Relaxed point defects in Ti3AlC2 (P63/mmc)

Each is one defect in a periodic cell, named by the atoms that it adds and removes. Nearby atoms may have rearranged, and its site needn't be the most stable one. Unless it was free, the lattice is the bulk crystal's, which may come from another functional.

S in place of one C atom (Al18C35STi54), relaxed in r2SCAN:
108
Lattice="-9.2073 0 0 4.6037 -7.9738 0 0 0 18.6314" pbc="T T T"
Ti 4.604 -7.973 0
Ti -3.07 -5.316 0
Ti 0 -5.316 0.003
Ti 3.07 -5.316 0
Ti -4.604 -2.659 0.003
Ti -1.534 -2.658 0.003
Ti 1.534 -2.658 0.003
Ti -6.14 0.001 0.003
Ti -3.068 0.001 0.003
C -3.069 -7.088 1.293
C 0 -7.087 1.294
C 3.069 -7.088 1.293
C -4.604 -4.43 1.293
C -1.535 -4.43 1.293
C 1.535 -4.43 1.293
C -6.138 -1.772 1.294
C -3.069 -1.772 1.294
C 0 -1.772 1.293
Ti -4.604 -6.202 2.365
Ti -1.535 -6.202 2.366
Ti 1.535 -6.202 2.366
Ti -6.138 -3.545 2.366
Ti -3.069 -3.545 2.366
Ti 0 -3.544 2.367
Ti -7.673 -0.885 2.366
Ti -4.604 -0.886 2.365
Ti -1.534 -0.885 2.366
Al 0 -5.317 4.649
Al -7.672 -2.657 4.649
Al -1.536 -2.657 4.649
Al -4.604 -7.97 4.654
Al -6.135 -5.318 4.654
Al -3.072 -5.318 4.654
Al -4.604 -2.655 4.651
Al -6.136 -0.001 4.651
Al -3.071 -0.001 4.651
Ti -4.604 -6.202 6.949
Ti -1.529 -6.21 6.931
Ti 1.529 -6.21 6.931
Ti -6.134 -3.535 6.931
Ti -3.073 -3.535 6.931
Ti 0 -3.544 6.926
Ti -7.663 -0.887 6.931
Ti -4.604 -0.886 6.933
Ti -1.545 -0.887 6.931
C -3.062 -7.092 8.009
C 0 -7.09 8.013
C 3.062 -7.092 8.009
C -4.604 -4.422 8.009
C -1.526 -4.425 8.002
C 1.526 -4.425 8.002
C -6.137 -1.771 8.013
C -3.071 -1.771 8.013
C 0 -1.782 8.002
Ti -2.987 -5.268 9.267
Ti 0 -5.318 9.312
Ti 2.987 -5.268 9.267
Ti -7.671 -2.657 9.312
Ti -1.536 -2.657 9.312
Ti -4.604 -2.64 9.305
Ti 0 -0.095 9.267
Ti -6.122 -0.009 9.305
Ti -3.085 -0.009 9.305
C -1.52 -6.2 10.604
C 1.52 -6.2 10.604
C -6.146 -3.532 10.604
C -3.061 -3.532 10.604
C 0 -3.544 10.6
C -7.667 -0.899 10.604
C -4.604 -0.886 10.597
C -1.541 -0.899 10.604
S -4.604 -6.202 10.665
Ti 0 -7.091 11.685
Ti -1.522 -4.422 11.688
Ti 1.522 -4.422 11.688
Ti -6.135 -1.77 11.685
Ti -3.072 -1.77 11.685
Ti 0 -1.787 11.688
Ti -2.924 -7.172 11.777
Ti 2.924 -7.172 11.777
Ti -4.604 -4.262 11.777
Al -3.048 -5.303 13.983
Al 0 -5.32 13.974
Al 3.048 -5.303 13.983
Al -7.669 -2.656 13.974
Al -1.538 -2.656 13.974
Al -4.604 -2.612 14.006
Al -6.099 -0.023 14.006
Al -3.109 -0.023 14.006
Al 0 -0.025 13.983
Ti -3.068 -7.088 16.261
Ti 0 -7.088 16.275
Ti 3.068 -7.088 16.261
Ti -4.604 -4.429 16.261
Ti -1.533 -4.429 16.271
Ti 1.533 -4.429 16.271
Ti -6.138 -1.772 16.275
Ti -3.069 -1.772 16.275
Ti 0 -1.773 16.271
C -4.604 -6.202 17.335
C -1.536 -6.202 17.341
C 1.536 -6.202 17.341
C -6.138 -3.546 17.341
C -3.07 -3.546 17.341
C 0 -3.544 17.342
C -7.674 -0.885 17.341
C -4.604 -0.886 17.347
C -1.533 -0.885 17.341
